Relaxed surfaces of ZnS (P63mc)

Miller indices refer to the conventional cell with roughly a = 3.8 Å, c = 12.5 Å. A slab's termination, or an adsorbate's site, needn't be the most stable one. Unless it was free, the lattice is the bulk crystal's, which may come from another functional.

A (11-20) slab (24 S and 24 Zn atoms), relaxed in r2SCAN:
48
Lattice="6.5971 0 0 0 12.4656 0 0 0 23.4621" pbc="T T F"
S 6.51 2.356 6.82
S 0.087 8.588 6.82
S 2.25 5.426 6.872
S 4.347 11.659 6.872
Zn 6.296 0.195 7.382
Zn 1.856 3.288 7.434
Zn 0.301 6.428 7.382
Zn 4.741 9.521 7.434
Zn 5.503 3.08 8.773
Zn 3.291 6.171 8.787
Zn 1.094 9.313 8.773
Zn 3.306 12.404 8.787
S 3.298 2.286 8.898
S 5.501 5.421 8.883
S 3.299 8.519 8.898
S 1.096 11.653 8.883
S 6.584 2.298 10.738
S 0.013 8.531 10.738
Zn 2.199 3.07 10.825
S 2.206 5.415 10.753
Zn 0 6.192 10.815
Zn 4.398 9.303 10.825
S 4.391 11.648 10.753
Zn 0 12.425 10.815
Zn 5.498 3.07 12.637
Zn 3.299 6.192 12.647
Zn 1.1 9.303 12.637
Zn 3.299 12.425 12.647
S 3.286 2.298 12.725
S 5.504 5.415 12.709
S 3.312 8.531 12.725
S 1.093 11.648 12.709
S 6.596 2.286 14.564
S 2.202 5.421 14.58
S 0.001 8.519 14.564
S 4.395 11.653 14.58
Zn 2.204 3.08 14.689
Zn 6.59 6.171 14.675
Zn 4.393 9.313 14.689
Zn 0.007 12.404 14.675
Zn 5.155 3.288 16.028
Zn 1.442 9.521 16.028
Zn 2.997 0.195 16.081
Zn 3.6 6.428 16.081
S 3.212 2.356 16.642
S 5.549 5.426 16.59
S 3.385 8.588 16.642
S 1.048 11.659 16.59

A (21-30) slab (36 S and 36 Zn atoms), relaxed in r2SCAN:
72
Lattice="10.0773 0 0 0 12.4656 0 0 0 24.7451" pbc="T T F"
S 0.683 11.677 6.848
S 2.835 2.358 7.232
S 3.009 8.59 7.265
Zn 1.02 9.583 7.484
Zn 2.499 0.199 7.724
S 5.115 5.416 7.734
Zn 3.12 6.439 7.861
S 7.136 11.7 8.056
Zn 4.616 3.268 8.216
Zn 9.273 0.06 8.446
S 9.293 2.36 8.463
S 9.36 8.535 8.607
Zn 7.331 9.617 8.72
Zn 1.351 2.969 8.916
S 1.472 5.382 9.055
Zn 9.528 6.35 9.155
Zn 3.624 9.332 9.374
S 3.607 11.662 9.467
Zn 5.771 6.151 9.809
Zn 5.81 12.428 9.774
S 5.778 2.294 9.922
S 5.759 8.507 9.918
Zn 8.014 3.006 10.201
S 7.91 5.382 10.357
S 10.065 11.668 10.62
Zn 0.029 9.359 10.782
S 2.159 2.299 11.072
S 2.184 8.516 11.08
Zn 2.135 12.429 11.131
Zn 2.187 6.171 11.191
S 4.351 5.405 11.543
Zn 4.312 3.053 11.58
S 6.473 11.645 11.921
Zn 6.465 9.301 12.025
Zn 8.652 12.416 12.285
S 8.634 2.289 12.363
S 8.642 8.522 12.382
Zn 8.623 6.183 12.46
Zn 0.734 3.069 12.72
S 0.725 5.412 12.824
Zn 2.886 9.286 13.165
S 2.847 11.638 13.202
Zn 5.063 6.197 13.614
Zn 5.011 12.404 13.554
S 5.014 2.283 13.665
S 5.039 8.532 13.673
Zn 7.169 3.126 13.963
S 7.211 5.435 14.125
S 9.365 11.615 14.388
Zn 9.262 9.239 14.544
S 1.439 2.274 14.828
S 1.42 8.527 14.823
Zn 1.427 12.384 14.936
Zn 1.388 6.195 14.971
S 3.591 5.429 15.278
Zn 3.574 3.099 15.371
Zn 7.747 0.117 15.59
S 5.726 11.615 15.69
Zn 5.847 9.202 15.829
Zn 9.944 3.385 16.025
S 7.915 2.302 16.138
Zn 8.002 6.293 16.299
S 7.983 8.593 16.282
Zn 2.582 9.5 16.529
S 0.062 5.467 16.69
Zn 4.078 0.207 16.884
Zn 4.7 6.432 17.021
S 2.083 11.649 17.011
Zn 6.178 3.35 17.261
S 4.189 2.357 17.48
S 4.363 8.591 17.514
S 6.515 5.444 17.897

A (10-10) slab (16 S and 16 Zn atoms), relaxed in r2SCAN:
32
Lattice="3.8089 0 0 0 12.4656 0 0 0 26.0347" pbc="T T F"
S 0 11.751 6.774
Zn 0 9.712 7.499
Zn 1.904 0.118 7.816
S 1.904 2.399 7.926
S 1.904 8.547 8.052
Zn 1.904 6.371 8.637
Zn 0 2.842 9.058
S 0 5.353 9.23
S 1.904 11.681 10.163
Zn 1.904 9.397 10.36
Zn 0 12.421 11.278
S 0 2.282 11.359
S 0 8.512 11.372
Zn 0 6.167 11.468
Zn 1.904 3.045 12.426
S 1.904 5.392 12.531
S 0 11.625 13.504
Zn 0 9.277 13.608
Zn 1.904 12.4 14.567
S 1.904 2.279 14.663
S 1.904 8.515 14.676
Zn 1.904 6.188 14.757
Zn 0 3.165 15.674
S 0 5.448 15.871
S 1.904 11.586 16.805
Zn 1.904 9.075 16.977
Zn 0 0.138 17.398
S 0 2.315 17.983
S 0 8.632 18.108
Zn 0 6.351 18.219
Zn 1.904 3.48 18.535
S 1.904 5.518 19.261
